Relaxed structures from a DFT study of an ordered monolayer of the thiol C10H5F17S (R-SH → RS* + ½ H2, R = 1H,1H,2H,2H-perfluorodecyl) on bare Cu(111)

They can include metastable forms, forms that only their symmetry keeps from distorting, and reference structures, such as a clean host or a free molecule. Many lattices were held, and may come from another functional. Learned potentials proposed many of the starting structures, and made any amorphous part.

A slab (20 C, 40 Cu, 34 F, 8 H and 2 S atoms), relaxed in rev-vdW-DF2 with the first 20 atoms held:
104
Lattice="10.07 4.3604 0 -2.5175 4.3604 0 0 0 42" pbc="T T F"
Cu 0 1.453 1
Cu 2.518 1.453 1
Cu -1.259 3.634 1
Cu 1.259 3.634 1
Cu 3.776 3.634 1
Cu 6.294 3.634 1
Cu 2.518 5.814 1
Cu 5.035 5.814 1
Cu 7.553 5.814 1
Cu 6.294 7.994 1
Cu 1.259 0.727 3.055
Cu 0 2.907 3.055
Cu 2.517 2.907 3.055
Cu 5.035 2.907 3.055
Cu 1.259 5.087 3.055
Cu 3.776 5.087 3.055
Cu 6.294 5.087 3.055
Cu 8.811 5.087 3.055
Cu 5.035 7.267 3.055
Cu 7.553 7.267 3.055
Cu 0.004 0.01 5.116
Cu 1.259 2.208 5.145
Cu 3.786 2.183 5.121
Cu 0.007 4.358 5.129
Cu 2.506 4.375 5.136
Cu 5.036 4.384 5.12
Cu 7.555 4.376 5.13
Cu 6.298 6.546 5.145
Cu 3.774 6.532 5.182
Cu 8.789 6.536 5.166
Cu 2.507 1.466 7.149
Cu 3.802 3.646 7.129
Cu 0.013 1.463 7.209
Cu -1.258 3.653 7.191
Cu 6.297 3.667 7.159
Cu 6.314 8.046 7.169
Cu 1.248 3.624 7.312
Cu 2.521 5.861 7.307
Cu 5.041 5.859 7.287
Cu 7.592 5.823 7.355
S 2.078 4.65 9.183
S 6.266 6.088 9.213
H 2.453 1.433 9.465
H 6.534 3.751 9.889
H 4.814 4.271 9.877
C 5.836 4.555 10.172
C 0.705 5.413 10.159
H -0.152 3.457 10.597
F 0.431 0.825 10.701
H 3.651 1.909 10.694
C 0.104 4.392 11.123
C 5.899 4.848 11.673
C -1.172 4.942 11.722
H 0.813 4.143 11.927
H 5.415 5.81 11.905
H 6.94 4.896 12.028
F 5.645 2.514 12.09
F 3.815 3.781 12.133
F 8.14 7.11 12.218
F 1.567 1.799 12.341
C 5.166 3.77 12.444
C -1.938 4.023 12.733
F 9.35 4.446 12.791
C 5.286 3.906 13.988
F -0.053 3.636 14.143
C -1.377 3.981 14.201
F 6.585 3.641 14.327
F 5.014 5.207 14.318
F 1.764 6.101 14.26
F 1.032 0.866 14.744
F 8.177 6.062 14.655
C 4.325 2.985 14.826
F 3.074 3.526 14.777
C 7.946 7.318 15.136
F 6.609 7.578 15.069
C 4.781 2.821 16.322
F 3.39 6.414 16.33
C -1.699 2.99 16.649
F -0.366 2.707 16.728
F 5.076 4.059 16.824
F 0.946 5.259 16.799
F -1.921 4.243 17.141
F 7.79 5.069 17.055
F 2.576 2.89 17.239
C 3.724 2.157 17.269
C 7.583 6.326 17.547
F 6.25 6.617 17.479
C 4.183 2.051 18.771
F 2.945 5.946 18.839
C 7.991 6.322 19.059
F -0.767 1.609 19.167
F 1.966 1.33 19.339
F 4.146 3.304 19.316
F 1.065 4.171 19.331
F 7.257 4.066 19.494
C 0.761 5.465 19.633
F 7.822 7.571 19.584
C 7.166 5.334 19.953
F 5.865 5.691 20.003
F 7.673 5.376 21.206
C 0.931 5.642 21.178
F 2.238 5.602 21.522
F 2.918 2.452 21.593
F 0.284 4.632 21.801

A slab (20 C, 40 Cu, 34 F, 8 H and 2 S atoms), relaxed in rev-vdW-DF2 with the first 20 atoms held:
104
Lattice="-7.5525 4.3604 0 -5.035 -4.3604 0 0 0 42" pbc="T T F"
Cu -5.035 -2.907 1
Cu -8.811 -0.727 1
Cu -6.294 -0.727 1
Cu -3.776 -0.727 1
Cu -1.259 -0.727 1
Cu -10.07 1.453 1
Cu -7.552 1.453 1
Cu -5.035 1.453 1
Cu -2.518 1.453 1
Cu -6.294 3.634 1
Cu -7.553 -1.453 3.055
Cu -5.035 -1.453 3.055
Cu -2.518 -1.453 3.055
Cu -11.329 0.727 3.055
Cu -8.811 0.727 3.055
Cu -6.294 0.727 3.055
Cu -3.776 0.727 3.055
Cu -1.259 0.727 3.055
Cu -7.552 2.907 3.055
Cu -5.035 2.907 3.055
Cu -10.091 0.016 5.148
Cu -7.567 0 5.127
Cu -0.032 0.015 5.136
Cu -8.836 2.188 5.123
Cu -6.294 2.178 5.144
Cu -3.801 2.174 5.14
Cu -6.33 -2.18 5.165
Cu -3.798 -2.182 5.156
Cu -5.042 0.009 5.178
Cu -2.555 0.015 5.185
Cu -5.143 -2.928 7.242
Cu -8.82 -0.716 7.174
Cu -6.335 -0.695 7.209
Cu -1.275 -0.734 7.207
Cu -7.556 1.462 7.208
Cu -6.342 3.643 7.183
Cu -7.586 -2.873 7.335
Cu -3.805 -0.741 7.268
Cu -10.005 1.427 7.258
Cu -5.096 1.483 7.317
S -3.753 -2.267 8.987
S -3.863 1.558 9.228
H -8.652 -0.398 9.687
H -10.31 -0.989 9.961
C -9.246 -1.215 10.131
H -1.659 -0.387 10.56
H -8.918 2.209 10.643
C -3.486 -1.586 10.682
H -4.077 -0.661 10.747
C -2.009 -1.331 11.008
H -3.92 -2.34 11.351
F -7.003 -0.029 11.46
F -6.765 -2.22 11.604
C -8.998 -1.334 11.633
C -7.545 -1.164 12.039
H -4.325 2.063 12.026
H -9.569 -0.539 12.142
C -1.893 -1.271 12.521
F -5.035 -4.186 12.562
F -7.192 2.363 12.702
F -2.755 -0.314 13.015
F -9.856 1.874 13.039
C -8.024 3.371 13.111
C -7.417 -1.057 13.596
F -5.495 0.343 13.688
F -5.183 -1.842 13.834
F -8.226 -0.028 13.999
F -7.924 -2.217 14.108
C -5.997 -0.815 14.209
C -7.982 3.482 14.685
F -11.076 0.495 14.829
F -1.221 0.169 15.049
F -5.752 2.67 14.966
F -8.508 2.339 15.206
C -6.565 3.703 15.328
C -5.995 -0.71 15.786
F -4.062 0.675 15.939
F -3.767 -1.513 16.075
F -6.803 0.327 16.146
F -6.517 -1.859 16.295
C -4.582 -0.481 16.435
C -6.592 3.804 16.904
F -9.7 0.852 17.114
F -9.39 -1.334 17.216
F -4.894 -3.886 17.25
F -7.109 2.65 17.41
C -10.225 -0.317 17.576
C -4.599 -0.383 18.009
F -2.713 1.081 18.189
F -2.334 -1.097 18.281
F -5.436 0.629 18.375
F -5.081 -1.547 18.527
C -3.194 -0.106 18.649
C -10.267 -0.243 19.145
F -7.943 -0.828 19.457
F -11.128 0.742 19.527
F -8.457 1.303 19.543
F -5.682 2.934 19.646
C -8.889 0.059 19.834
C -3.165 -0.027 20.214
F -1.89 0.234 20.589
F -3.96 0.966 20.667
F -3.553 -1.187 20.781
F -9.061 -0.034 21.172

A slab (20 C, 40 Cu, 34 F, 8 H and 2 S atoms), relaxed in rev-vdW-DF2 with the first 20 atoms held:
104
Lattice="10.07 4.3604 0 -2.5175 4.3604 0 0 0 42" pbc="T T F"
Cu 0 1.453 1
Cu 2.518 1.453 1
Cu -1.259 3.634 1
Cu 1.259 3.634 1
Cu 3.776 3.634 1
Cu 6.294 3.634 1
Cu 2.518 5.814 1
Cu 5.035 5.814 1
Cu 7.553 5.814 1
Cu 6.294 7.994 1
Cu 1.259 0.727 3.055
Cu 0 2.907 3.055
Cu 2.517 2.907 3.055
Cu 5.035 2.907 3.055
Cu 1.259 5.087 3.055
Cu 3.776 5.087 3.055
Cu 6.294 5.087 3.055
Cu 8.811 5.087 3.055
Cu 5.035 7.267 3.055
Cu 7.553 7.267 3.055
Cu -1.262 2.187 5.145
Cu 1.263 2.192 5.125
Cu -2.504 4.355 5.128
Cu 2.508 4.38 5.136
Cu 5.02 4.369 5.138
Cu 7.562 4.387 5.139
Cu 6.306 6.538 5.139
Cu 3.779 6.555 5.122
Cu 3.786 2.198 5.156
Cu -0.004 4.345 5.173
Cu 0.028 1.429 7.158
Cu 2.532 1.449 7.171
Cu 1.251 3.576 7.248
Cu 6.298 3.68 7.195
Cu 5.055 5.85 7.193
Cu 2.564 5.918 7.234
Cu 6.277 7.998 7.167
Cu -1.271 3.66 7.313
Cu 3.768 3.697 7.258
Cu 7.562 5.8 7.321
S 2.259 4.497 9.04
S 8.508 6.747 9.188
H 6.181 7.289 9.731
H 4.061 3.075 9.941
H 2.103 1.635 10.322
C 7.113 7.227 10.315
C 3.161 3.548 10.36
H 7.352 8.224 10.713
C 2.203 2.525 10.968
H 6.814 5.182 11.013
H 1.201 2.967 11.094
H 3.453 4.312 11.094
C 7.014 6.185 11.428
F 4.667 6.437 11.751
H 7.959 6.134 11.992
F 1.406 5.821 12.235
C 2.7 2.101 12.337
C 5.893 6.524 12.396
F -0.672 4.253 12.538
F 6.02 7.828 12.834
F 0.438 1.562 12.898
C 1.727 1.141 13.103
F 2.896 3.217 13.121
F 5.614 4.316 13.208
C 5.867 5.59 13.65
F 7.121 5.623 14.198
F 3.596 6.036 14.208
C 1.979 1.073 14.651
C 4.836 5.954 14.772
F -1.07 3.125 14.899
F 0.792 5.195 14.855
F 1.654 2.292 15.166
F 9.899 4.61 15.249
F 5.184 7.174 15.274
C -1.359 4.348 15.428
F 4.169 3.792 15.503
C 4.763 4.928 15.964
F 6.028 4.632 16.378
F 2.746 5.904 16.791
C -1.06 4.301 16.973
F 0.207 3.824 17.151
C 3.965 5.455 17.213
F 7.886 6.558 17.157
F 1.385 1.202 17.479
F 2.971 3.371 17.816
F 4.66 6.494 17.758
C 8.018 7.76 17.789
F 6.8 8.377 17.822
C 3.731 4.378 18.332
F 4.944 3.875 18.71
F -0.544 2.256 19.245
C -1.59 3.129 19.264
F 1.767 5.365 19.261
C 3.007 4.913 19.614
F 6.89 5.737 19.651
F -1.178 4.299 19.837
F 3.722 5.94 20.156
C 7.383 6.874 20.193
F 2.106 2.788 20.315
F 6.37 7.741 20.403
C 2.805 3.856 20.752
F 3.993 3.438 21.24
F 7.948 6.576 21.385
F 2.111 4.446 21.754

A slab (10 C, 24 Cu, 17 F, 4 H and 1 S atoms), relaxed in rev-vdW-DF2 with the first 12 atoms held:
56
Lattice="5.035 4.3604 0 -2.5175 4.3604 0 0 0 42" pbc="T T F"
Cu 0 1.453 1
Cu -1.259 3.634 1
Cu 1.259 3.634 1
Cu 3.776 3.634 1
Cu 0 5.814 1
Cu 2.518 5.814 1
Cu 0 2.907 3.055
Cu 2.518 2.907 3.055
Cu -1.259 5.087 3.055
Cu 1.259 5.087 3.055
Cu 3.776 5.087 3.055
Cu 2.518 7.267 3.055
Cu 0.014 0.02 5.149
Cu -1.239 2.17 5.128
Cu 0.018 4.361 5.135
Cu 1.272 6.546 5.115
Cu 1.262 2.187 5.153
Cu 2.511 4.346 5.16
Cu -1.244 3.633 7.156
Cu 3.807 3.636 7.202
Cu 0.049 5.826 7.168
Cu 2.534 5.825 7.191
Cu 0.013 1.43 7.316
Cu 1.286 3.679 7.33
S 0.768 2.484 9.2
H -1.436 3.555 9.462
C -0.698 3.101 10.149
H 3.478 5.464 10.242
F 1.429 6.91 10.738
H -0.326 3.89 10.818
C 3.731 6.296 10.923
C 2.456 6.7 11.642
H -0.583 1.555 11.663
F 1.878 4.434 11.985
F 2.632 7.89 12.325
F -0.354 5.889 12.567
C 2.009 5.618 12.672
C 0.681 5.871 13.465
F 3.032 5.493 13.571
F 0.224 3.584 13.925
F 0.767 7.088 14.072
F 0.524 0.792 14.569
C 0.364 4.787 14.562
F 1.415 4.718 15.425
C -0.929 5.062 15.414
F -1.351 2.751 15.865
F 1.749 1.891 16.066
F 3.935 4.212 16.445
C -1.241 3.959 16.493
C 2.475 8.554 17.304
F -0.204 3.914 17.38
F 2.033 6.245 17.837
F 0.035 1.034 17.95
C 2.156 7.471 18.39
F 3.497 3.439 18.973
F 3.114 7.433 19.34

A slab (10 C, 24 Cu, 17 F, 4 H and 1 S atoms), relaxed in rev-vdW-DF2 with the first 12 atoms held:
56
Lattice="5.035 4.3604 0 -2.5175 4.3604 0 0 0 42" pbc="T T F"
Cu 0 1.453 1
Cu -1.259 3.634 1
Cu 1.259 3.634 1
Cu 3.776 3.634 1
Cu 0 5.814 1
Cu 2.518 5.814 1
Cu 0 2.907 3.055
Cu 2.518 2.907 3.055
Cu -1.259 5.087 3.055
Cu 1.259 5.087 3.055
Cu 3.776 5.087 3.055
Cu 2.518 7.267 3.055
Cu -1.251 2.195 5.134
Cu 1.262 2.193 5.142
Cu 0.005 4.349 5.147
Cu 2.507 4.357 5.149
Cu 1.264 6.544 5.117
Cu -2.491 4.356 5.151
Cu -0.001 1.449 7.172
Cu 3.791 3.648 7.204
Cu 0.028 5.842 7.155
Cu 2.534 5.839 7.178
Cu -1.271 3.666 7.343
Cu 1.306 3.66 7.323
S 0.039 3.528 9.215
H -0.433 5.895 9.596
H 2.213 5.4 9.774
C 0.075 5.114 10.183
C 1.473 5.598 10.573
H 1.439 6.689 10.722
H -0.545 4.927 11.074
F 4.331 5.086 11.585
F 2.146 3.611 11.717
C 1.967 4.98 11.862
F 3.278 6.941 12.193
C 3.32 5.584 12.372
F 1.029 5.152 12.856
F -1.595 4.836 13.776
F 0.319 2.607 13.917
C 3.632 5.301 13.882
F 3.47 3.962 14.105
C 0.042 1.342 14.353
F 2.723 5.994 14.625
F 0.114 5.522 15.647
C 0.244 1.309 15.912
F 1.761 3.119 16.221
F 0.022 0.03 16.341
C 1.668 1.768 16.397
F -0.665 2.137 16.495
F 1.759 6.362 17.738
C -0.567 5.8 17.906
F -0.325 4.464 18.027
C 0.665 6.554 18.509
F 2.943 3.518 18.615
F 0.861 1.759 18.665
F 0.911 6.062 19.744

A slab (10 C, 24 Cu, 17 F, 4 H and 1 S atoms), relaxed in rev-vdW-DF2 with the first 12 atoms held:
56
Lattice="5.035 4.3604 0 -2.5175 4.3604 0 0 0 42" pbc="T T F"
Cu 0 1.453 1
Cu -1.259 3.634 1
Cu 1.259 3.634 1
Cu 3.776 3.634 1
Cu 0 5.814 1
Cu 2.518 5.814 1
Cu 0 2.907 3.055
Cu 2.518 2.907 3.055
Cu -1.259 5.087 3.055
Cu 1.259 5.087 3.055
Cu 3.776 5.087 3.055
Cu 2.518 7.267 3.055
Cu -1.258 2.184 5.125
Cu 1.272 2.179 5.124
Cu 0.003 4.378 5.148
Cu 1.263 6.531 5.141
Cu 2.514 8.708 5.14
Cu 2.534 4.366 5.164
Cu 0.008 1.452 7.192
Cu -1.234 3.641 7.202
Cu 1.249 3.64 7.175
Cu 2.59 5.813 7.242
Cu 3.806 3.615 7.262
Cu -0.048 5.824 7.29
S 1.198 6.441 9.099
H 3.354 4.376 9.88
H 1.071 3.226 10.016
C 3.228 3.387 10.343
C 1.796 3.258 10.85
F -1.093 5.249 10.999
H 1.44 7.646 11.158
H 1.571 4.165 11.437
C 1.558 2.05 11.742
F -0.799 2.242 11.753
C 0.27 2.201 12.617
F 0.113 6.218 12.593
F 2.489 8.597 13.07
F 0.352 3.4 13.272
F 2.667 5.565 13.643
C 0.015 1.093 13.698
C 3.717 5.626 14.518
F 1.059 1.107 14.572
F 3.395 3.323 15.025
F -1.297 2.493 15.113
C 3.486 4.541 15.636
F 1.108 4.79 15.669
F 4.557 4.547 16.48
C 2.189 4.758 16.501
F 1.834 2.436 16.976
F 2.295 5.956 17.149
C 1.936 3.654 17.585
F -0.468 3.8 17.652
C 0.632 3.84 18.434
F 2.985 3.636 18.457
F 0.65 5.006 19.113
F 0.564 2.822 19.323

A slab (10 C, 28 Cu, 17 F, 4 H and 1 S atoms), relaxed in rev-vdW-DF2 with the first 14 atoms held:
60
Lattice="5.035 4.3604 0 -6.2938 2.1802 0 0 0 42" pbc="T T F"
Cu -2.518 1.453 1
Cu 0 1.453 1
Cu -3.776 3.634 1
Cu -1.259 3.634 1
Cu 1.259 3.634 1
Cu 3.776 3.634 1
Cu 0 5.814 1
Cu -1.259 0.727 3.055
Cu -5.035 2.907 3.055
Cu -2.518 2.907 3.055
Cu 0 2.907 3.055
Cu 2.517 2.907 3.055
Cu -1.259 5.087 3.055
Cu 1.259 5.087 3.055
Cu -3.772 2.186 5.146
Cu -1.257 2.166 5.125
Cu 1.264 2.165 5.142
Cu -2.518 4.35 5.138
Cu -1.266 6.515 5.142
Cu 0.02 4.333 5.159
Cu 2.514 4.325 5.17
Cu -2.513 1.435 7.189
Cu -0.016 1.416 7.2
Cu -1.253 3.593 7.201
Cu 0.024 5.802 7.202
Cu -3.767 3.614 7.258
Cu 1.201 3.618 7.321
Cu 3.845 3.612 7.277
S 2.451 2.885 9.107
H -3.121 2.129 9.609
H 1.039 1.175 10.082
F -1.222 3.817 10.256
C -4.291 3.782 10.394
C -3.294 2.644 10.576
C -1.911 2.971 11.103
F -1.185 1.787 11.161
H -3.732 1.897 11.26
H 1.849 2.173 11.319
F 0.462 4.099 12.315
C -1.865 3.599 12.532
F -2.323 4.892 12.457
C -0.455 3.621 13.217
F -2.718 2.882 13.327
F -0.108 2.344 13.553
F -0.372 5.829 14.137
F 1.989 4.215 14.546
C -0.378 4.513 14.51
F -1.484 4.273 15.269
C 0.904 4.239 15.377
F -3.409 2.094 15.912
F 0.778 3.02 15.978
C 1.154 5.314 16.495
F 3.237 4.228 16.98
F -0.031 5.596 17.111
C 2.18 4.848 17.585
F -1.427 2.418 17.749
F 1.568 3.964 18.421
C -2.28 1.651 18.46
F -3.283 2.428 18.931
F -1.611 1.12 19.506

A slab (10 C, 28 Cu, 17 F, 4 H and 1 S atoms), relaxed in rev-vdW-DF2 with the first 14 atoms held:
60
Lattice="5.035 4.3604 0 -6.2938 2.1802 0 0 0 42" pbc="T T F"
Cu -2.518 1.453 1
Cu 0 1.453 1
Cu -3.776 3.634 1
Cu -1.259 3.634 1
Cu 1.259 3.634 1
Cu 3.776 3.634 1
Cu 0 5.814 1
Cu -1.259 0.727 3.055
Cu -5.035 2.907 3.055
Cu -2.518 2.907 3.055
Cu 0 2.907 3.055
Cu 2.517 2.907 3.055
Cu -1.259 5.087 3.055
Cu 1.259 5.087 3.055
Cu 0 0.004 5.143
Cu -3.757 2.157 5.149
Cu 1.249 2.157 5.136
Cu -2.5 4.345 5.146
Cu -0.002 4.341 5.138
Cu 2.519 4.351 5.145
Cu -1.266 2.171 5.165
Cu -3.776 3.617 7.19
Cu 1.271 3.603 7.202
Cu 3.781 3.593 7.209
Cu 0.001 5.815 7.202
Cu -2.551 1.382 7.311
Cu -0.002 1.438 7.275
Cu -1.226 3.672 7.28
S -1.329 2.13 9.109
H -4.733 3.476 9.656
H 4.458 4.429 10.135
F 1.04 3.793 10.273
C -0.462 1.123 10.426
C 1.02 1.417 10.616
C 1.427 2.783 11.131
F 2.814 2.82 11.192
H -1.043 1.297 11.342
H -4.853 2.851 11.312
F 1.621 5.416 12.318
F -0.446 3.398 12.48
C 0.903 3.151 12.557
C 1.587 4.391 13.229
F 1.098 2.062 13.364
F 2.871 4.061 13.56
F -0.282 5.562 14.162
F -2.755 2.472 14.516
C 0.865 4.912 14.526
F 0.54 3.841 15.303
C -3.288 1.544 15.368
F -4.857 3.259 15.927
F -2.271 0.845 15.953
C -4.076 2.297 16.498
F -2.098 3.587 16.912
F 0.152 5.767 17.146
C -3.138 2.975 17.555
F 2.159 2.979 17.724
F -2.642 2.017 18.387
C -3.842 4.055 18.442
F 1.311 1.378 18.974
F -3.007 4.405 19.445

A slab (10 C, 28 Cu, 17 F, 4 H and 1 S atoms), relaxed in rev-vdW-DF2 with the first 14 atoms held:
60
Lattice="5.035 4.3604 0 -6.2938 2.1802 0 0 0 42" pbc="T T F"
Cu -2.518 1.453 1
Cu 0 1.453 1
Cu -3.776 3.634 1
Cu -1.259 3.634 1
Cu 1.259 3.634 1
Cu 3.776 3.634 1
Cu 0 5.814 1
Cu -1.259 0.727 3.055
Cu -5.035 2.907 3.055
Cu -2.518 2.907 3.055
Cu 0 2.907 3.055
Cu 2.517 2.907 3.055
Cu -1.259 5.087 3.055
Cu 1.259 5.087 3.055
Cu -0.003 0.001 5.145
Cu -3.772 2.184 5.138
Cu 2.517 4.343 5.123
Cu 0.001 4.355 5.127
Cu -1.234 2.163 5.165
Cu 1.26 2.162 5.169
Cu -2.531 4.334 5.16
Cu -2.503 1.429 7.189
Cu -1.252 3.628 7.214
Cu 3.775 3.619 7.207
Cu 1.262 3.665 7.199
Cu -0.007 5.787 7.186
Cu -3.747 3.598 7.324
Cu -0.016 1.431 7.358
S 1.304 1.775 9.206
H -3.589 1.256 9.49
H -0.91 6.279 10.127
F -2.092 3.26 10.287
C -5.081 2.535 10.415
C -3.855 1.638 10.498
F -1.609 1.21 11.009
C -2.57 2.214 11.052
H 0.937 5.113 11.109
H -5.312 3.01 11.38
F -0.341 3.406 12.336
C -2.624 2.717 12.529
F -3.248 3.939 12.555
C -1.223 2.849 13.223
F -3.377 1.835 13.257
F -0.78 1.598 13.549
F -1.274 5.047 14.158
C -1.231 3.73 14.523
F 1.14 3.484 14.627
F -2.35 3.433 15.244
C 0.032 3.501 15.428
F 0.697 5.739 15.936
F -0.086 2.291 16.048
C 0.231 4.602 16.53
F 2.311 3.55 17.097
F -0.977 4.873 17.107
C 1.234 4.177 17.658
F -2.409 1.775 17.8
F 0.607 3.311 18.502
C 1.778 5.367 18.516
F -4.278 1.774 18.963
F 2.447 4.867 19.578
